Relaxed surfaces of Zr5Cu6 (Cmmm)

Miller indices refer to the conventional cell with roughly a = 4.2 Å, b = 27.8 Å, c = 3.2 Å. A slab's termination, or an adsorbate's site, needn't be the most stable one. Unless it was free, the lattice is the bulk crystal's, which may come from another functional.

A (010) slab (6 Cu and 5 Zr atoms, net moment 0.2 μB), relaxed in r2SCAN with the first 3 atoms held:
11
Lattice="3.1652 0 0 0 4.1292 0 0 0 27.1332" pbc="T T F"
Zr 0 0 12.764
Cu 1.583 2.065 13.684
Cu 1.583 0 15.015
Zr 1.583 0 7.649
Cu 0 2.065 8.333
Cu 0 0 9.833
Zr 1.583 2.065 10.712
Zr 0 2.065 16.198
Cu 1.583 0 17.375
Cu 1.583 2.065 18.742
Zr 0 0 19.477

A (131) slab (30 Cu and 25 Zr atoms, net moment 0.6 μB), relaxed in r2SCAN with the first 15 atoms held:
55
Lattice="5.2028 0 0 0.287 14.6822 0 0 0 25.849" pbc="T T F"
Cu 4.916 5.18 10.915
Cu 0.676 10.64 11.065
Cu 0.389 0.819 12.356
Cu 1.352 6.279 12.506
Zr 2.99 1.708 12.592
Cu 2.314 11.604 12.621
Zr 3.953 7.118 12.729
Zr 4.916 12.748 12.925
Zr 0.389 3.696 13.12
Cu 2.314 13.892 13.228
Cu 2.99 4.535 13.343
Zr 1.352 9.106 13.257
Cu 3.953 9.995 13.493
Cu 3.666 0.174 14.784
Cu 4.629 5.634 14.934
Cu 4.439 2.195 7.438
Cu 0.286 7.575 7.588
Zr 1.923 2.95 7.937
Cu 1.026 12.858 7.927
Zr 2.904 8.333 7.961
Cu 0.679 0.494 8.341
Zr 4.408 5.06 8.312
Cu 1.811 5.798 8.339
Zr 3.593 14.167 8.285
Cu 2.843 11.266 8.382
Zr 0.284 10.333 8.51
Zr 4.79 2.388 10.041
Cu 2.161 1.404 10.073
Cu 3.284 6.889 10.11
Cu 4.31 12.26 10.06
Zr 0.688 7.763 10.23
Zr 1.607 13.349 10.535
Zr 2.3 4.337 10.646
Zr 3.271 9.761 10.728
Cu 4.189 14.518 10.862
Cu 0.44 10.978 14.987
Zr 1.071 1.053 15.121
Zr 2.041 6.477 15.203
Zr 3.022 12.147 15.314
Zr 3.653 3.051 15.619
Cu 1.058 3.925 15.739
Zr 4.755 8.426 15.808
Cu 2.181 9.41 15.776
Cu 0.318 13.236 15.789
Zr 4.058 0.481 17.339
Cu 2.531 5.016 17.51
Zr 5.137 5.754 17.537
Cu 3.663 10.32 17.508
Cu 1.786 14.23 17.467
Zr 1.036 11.329 17.564
Zr 1.438 2.481 17.888
Zr 2.418 7.864 17.912
Cu 3.602 12.638 17.922
Cu 4.055 3.239 18.261
Cu 5.106 8.618 18.411

A (081) slab (30 Cu and 25 Zr atoms, net moment 4.4 μB), relaxed in r2SCAN:
55
Lattice="4.1292 0 0 2.0646 19.0175 0 0 0 25.4337" pbc="T T F"
Cu 4.129 11.204 7.439
Cu 4.129 18.445 7.75
Cu 4.129 3.953 7.762
Zr 4.129 14.091 7.812
Zr 4.129 6.814 8.014
Zr 2.065 9.496 8.181
Cu 2.065 12.32 8.166
Zr 2.065 16.706 8.214
Cu 4.129 0.403 8.378
Zr 2.065 2.249 8.478
Cu 2.065 5.092 8.458
Cu 4.129 8.979 9.821
Cu 4.129 16.147 9.859
Zr 4.129 11.802 10.018
Zr 2.065 14.339 10.19
Cu 4.129 1.846 10.27
Zr 4.129 4.62 10.318
Zr 2.065 7.233 10.414
Zr 4.129 18.946 10.532
Cu 2.065 10.052 10.79
Cu 2.065 17.025 10.88
Cu 2.065 2.864 11.145
Cu 4.129 14.062 12.049
Cu 4.129 6.88 12.255
Zr 4.129 9.704 12.549
Zr 2.065 12.287 12.529
Cu 2.065 18.88 12.476
Zr 4.129 16.963 12.717
Zr 4.129 2.621 12.905
Zr 2.065 5.204 12.885
Cu 2.065 15.045 12.958
Cu 2.065 8.028 13.179
Cu 2.065 0.846 13.385
Cu 4.129 12.044 14.289
Cu 4.129 4.856 14.644
Cu 2.065 16.9 14.554
Zr 4.129 14.979 14.902
Zr 4.129 7.674 15.02
Zr 2.065 10.288 15.115
Zr 4.129 0.569 15.244
Cu 2.065 13.061 15.164
Zr 2.065 3.106 15.415
Cu 2.065 5.929 15.613
Cu 4.129 17.778 15.574
Cu 4.129 9.816 16.975
Zr 4.129 12.658 16.956
Cu 2.065 14.505 17.056
Zr 2.065 17.219 17.22
Cu 4.129 2.588 17.268
Zr 4.129 5.411 17.253
Zr 2.065 8.093 17.42
Zr 2.065 0.817 17.622
Cu 2.065 10.955 17.671
Cu 4.129 15.481 17.684
Cu 2.065 3.704 17.994

A (111) slab (30 Cu and 25 Zr atoms, net moment 2.1 μB), relaxed in r2SCAN with the first 18 atoms held:
55
Lattice="5.2028 0 0 -1.6386 14.2459 0 0 0 26.9255" pbc="T T F"
Cu 2.314 12.624 11.71
Zr -0.287 13.803 11.814
Cu 3.953 0.736 11.919
Cu 1.352 7.357 12.505
Zr 3.953 8.222 12.581
Zr 1.352 10.271 12.763
Cu -1.25 11.187 12.844
Cu 0.389 1.951 13.287
Zr 2.99 2.867 13.368
Zr 0.389 4.917 13.55
Cu 2.99 5.781 13.626
Cu 0.389 12.403 14.212
Zr 2.99 13.581 14.317
Cu 2.027 0.514 14.421
Cu -0.574 7.136 15.007
Zr 2.027 8 15.083
Zr -0.574 10.05 15.265
Cu 2.027 10.966 15.346
Cu 0.038 7.836 7.615
Zr 2.657 8.655 7.684
Zr -0.094 10.705 7.856
Cu 2.449 11.488 8.103
Zr 1.6 3.283 8.364
Cu 4.134 2.484 8.532
Cu 1.753 6.187 8.471
Zr 4.399 5.367 8.665
Cu -1.037 12.84 9.254
Cu 0.634 0.946 9.418
Zr 1.64 14.016 9.406
Cu 3.345 7.536 9.938
Zr 0.73 8.485 10.07
Cu 0.767 11.433 10.23
Zr 3.37 10.401 10.325
Cu 2.431 2.184 10.627
Zr -0.172 3.106 10.923
Zr 2.271 5.114 10.935
Cu -0.34 6.012 11.204
Cu 3.82 1.733 15.63
Zr 1.195 2.659 15.981
Zr 3.678 4.706 16.087
Cu 1.078 5.596 16.09
Cu 3.658 12.157 16.735
Zr 1.12 13.386 16.746
Cu 0.11 0.312 16.955
Zr -0.03 7.713 17.537
Cu 2.586 6.964 17.604
Zr 2.555 9.808 17.665
Cu 0.01 10.658 17.943
Zr 4.097 2.471 18.167
Cu 1.548 1.566 18.522
Zr 1.515 4.536 18.452
Cu 4.128 5.339 18.647
Cu 1.812 11.987 19.002
Zr -0.794 13.131 19.064
Cu 3.454 0.108 19.213

A (001) slab (24 Cu and 20 Zr atoms, net moment 1.9 μB), relaxed in r2SCAN with the first 22 atoms held:
44
Lattice="4.1292 0 0 2.0646 14.1904 0 0 0 26.0783" pbc="T T F"
Zr 0 0 10.665
Zr 2.065 3.434 10.665
Cu 2.065 6.36 10.665
Cu 4.129 7.831 10.665
Zr 4.129 10.756 10.665
Cu 2.065 1.183 12.248
Cu 4.129 2.515 12.248
Zr 4.129 5.492 12.248
Zr 2.065 8.699 12.248
Cu 2.065 11.676 12.248
Cu 4.129 13.007 12.248
Zr 0 0 13.83
Zr 2.065 3.434 13.83
Cu 2.065 6.36 13.83
Cu 4.129 7.831 13.83
Zr 4.129 10.756 13.83
Cu 2.065 1.183 15.413
Cu 4.129 2.515 15.413
Zr 4.129 5.492 15.413
Zr 2.065 8.699 15.413
Cu 2.065 11.676 15.413
Cu 4.129 13.007 15.413
Cu 2.065 6.375 7.393
Cu 4.129 7.815 7.393
Zr 2.065 3.515 7.626
Zr 4.129 10.675 7.626
Zr 0 0 7.805
Cu 2.065 1.204 9.049
Cu 4.129 2.533 8.966
Cu 2.065 11.657 8.966
Cu 4.129 12.986 9.049
Zr 4.129 5.511 9.057
Zr 2.065 8.68 9.057
Zr 0 0 16.937
Zr 2.065 3.492 16.966
Zr 4.129 10.699 16.966
Cu 2.065 6.381 17.104
Cu 4.129 7.81 17.104
Cu 2.065 1.215 18.397
Cu 4.129 2.589 18.438
Cu 2.065 11.602 18.438
Cu 4.129 12.975 18.397
Zr 4.129 5.483 18.488
Zr 2.065 8.707 18.488

A (061) slab (30 Cu and 25 Zr atoms, net moment 2.7 μB), relaxed in r2SCAN with the first 21 atoms held:
55
Lattice="4.1292 0 0 2.0646 17.0744 0 0 0 27.9817" pbc="T T F"
Zr 4.129 3.658 11.572
Zr 2.065 1.068 11.743
Cu 4.129 15.319 11.757
Zr 2.065 13.717 12.59
Cu 2.065 16.541 12.575
Cu 4.129 8.376 12.825
Zr 4.129 11.127 12.761
Cu 2.065 3.543 13.399
Zr 2.065 6.513 13.482
Cu 2.065 9.483 13.565
Cu 4.129 4.649 14.139
Zr 4.129 1.898 14.202
Cu 4.129 13.559 14.388
Zr 4.129 16.383 14.374
Zr 2.065 11.957 15.221
Cu 2.065 14.781 15.206
Zr 4.129 9.367 15.392
Cu 4.129 6.616 15.455
Cu 2.065 1.782 16.029
Zr 2.065 4.752 16.112
Cu 2.065 7.723 16.196
Cu 4.129 11.794 7.773
Zr 4.129 14.652 7.771
Cu 2.065 7.189 8.308
Cu 2.065 13.044 8.335
Zr 2.065 10.139 8.488
Cu 4.129 8.27 8.733
Cu 2.065 0.136 9.05
Zr 4.129 5.548 9.04
Zr 2.065 2.975 9.192
Cu 4.129 1.356 9.77
Zr 2.065 15.675 9.955
Zr 4.129 12.895 10.153
Cu 4.129 10.089 10.261
Cu 2.065 5.332 10.755
Zr 2.065 8.212 10.919
Cu 2.065 11.201 11.021
Cu 4.129 6.36 11.588
Cu 4.129 2.933 16.752
Zr 4.129 0.15 16.895
Cu 4.129 11.766 16.98
Zr 4.129 14.621 17.061
Cu 2.065 12.944 17.835
Zr 2.065 10.081 17.866
Zr 4.129 7.447 18.018
Cu 4.129 4.721 18.356
Zr 2.065 2.852 18.548
Cu 4.129 17.041 18.748
Cu 2.065 5.845 18.915
Cu 4.129 1.171 19.33
Zr 2.065 15.34 19.371
Zr 4.129 12.627 19.509
Cu 4.129 9.818 19.763
Zr 2.065 8.277 20.324
Cu 2.065 11.054 20.361

A (151) slab (30 Cu and 25 Zr atoms, net moment 0.5 μB), relaxed in r2SCAN with the first 20 atoms held:
55
Lattice="5.2028 0 0 2.2126 15.5181 0 0 0 26.0929" pbc="T T F"
Cu 2.601 15.276 11.092
Zr 6.841 12.468 11.222
Cu 5.879 9.66 11.353
Zr 2.99 0.599 11.464
Cu 4.24 13.55 11.701
Cu 1.352 5.127 12.094
Zr 0.389 2.48 12.296
Zr 3.953 5.921 12.446
Cu 2.99 3.274 12.648
Cu 2.314 10.369 13.041
Zr 1.352 7.802 13.278
Cu 5.879 14.259 13.389
Zr 4.916 11.451 13.52
Cu 3.953 8.644 13.65
Zr 3.277 15.1 13.761
Cu 2.314 12.534 13.999
Cu 4.629 4.111 14.392
Zr 3.666 1.464 14.594
Zr 2.027 4.905 14.743
Cu 1.065 2.257 14.945
Cu 5.368 7.132 7.477
Zr 4.148 4.684 7.819
Zr 2.804 7.805 7.958
Cu 1.542 5.214 8.185
Cu 6.247 12.339 8.588
Zr 5.473 9.749 8.766
Cu 2.834 10.683 8.81
Cu 2.348 0.805 8.879
Zr 3.632 13.568 9.111
Zr 4.988 1.633 9.236
Cu 6.195 14.578 9.358
Cu 3.224 6.077 9.891
Zr 2.412 3.42 10.018
Zr 5.838 6.986 10.126
Cu 5.001 4.325 10.293
Cu 4.341 11.428 10.594
Zr 3.258 8.875 10.884
Cu 5.701 9.399 15.241
Zr 4.785 6.738 15.701
Zr 3.111 10.459 15.735
Cu 2.223 7.707 15.806
Cu 3.875 13.228 15.763
Zr 6.423 14.233 16.028
Cu 5.655 11.554 16.308
Zr 1.587 0.46 16.829
Cu 2.578 3.067 16.811
Zr 5.175 3.788 16.97
Cu 4.139 1.185 17.318
Zr 2.444 5.826 17.648
Cu 3.741 8.351 17.68
Cu 2.284 12.389 17.738
Zr 6.353 9.375 17.803
Zr 4.859 13.111 18.238
Cu 5.144 6.488 18.283
Cu 3.85 10.634 18.324
